Crystal record: KGaOTe (Pmm2)

KGaOTe was derived from KGaOSe (Pmm2; itself a randomly generated crystal) by replacing Se by Te.

VASP relaxed the cell in r2SCAN, with PBE PAW potentials (O, K_sv, Ga_d, Te), a 520 eV cutoff, Gaussian smearing of 0.1 eV. A copy was also relaxed with PBEsol (VASP).

Computing times, on virtual CPUs of a shared Intel Xeon server
Method | k-points | One run
r2SCAN (VASP) | 11×9×5 | 4.6 min on 1 CPU
PBEsol (VASP) | 11×9×5 | 85 s on 1 CPU
r2SCAN+D4 (VASP) | 11×9×5 | 4.5 min on 1 CPU
One run is the wall time to compute the 4-atom cell from scratch, at fixed geometry with those k-points, plus any analysis of its bands, orbitals and charges, which differs between methods.

The cell's proportions changed by 31% as it relaxed. The Fermi velocity is from interpolated bands, which at times puts it 10 to 20% too low. The density of states is a broadened average over interpolated bands, and can be 20% or more from the value at the Fermi level itself.

The crystal is orthorhombic (Pmm2). Its primitive cell in extended XYZ format, in Å:
4
Lattice="3.2151 0 0 0 4.9591 0 0 0 6.447" pbc="T T T"
O 1.608 0 5.135
K 1.608 2.48 4.07
Ga 0 0 6.183
Te 0 2.48 0.923

Formation energy (eV/atom): r2SCAN gives −1.147, PBEsol gives −1.047
Volume per atom (Å³): r2SCAN gives 25.70, PBEsol gives 25.29
Density of states at E_F (states/eV per atom): r2SCAN gives 0.18, PBEsol gives 0.19
Mean Fermi velocity (10⁵ m/s): r2SCAN gives 10.0, PBEsol gives 9.6

It has no band gap in r2SCAN. The machine-learned potential SevenNet-0 has no result, as it relaxes the crystal to another structure.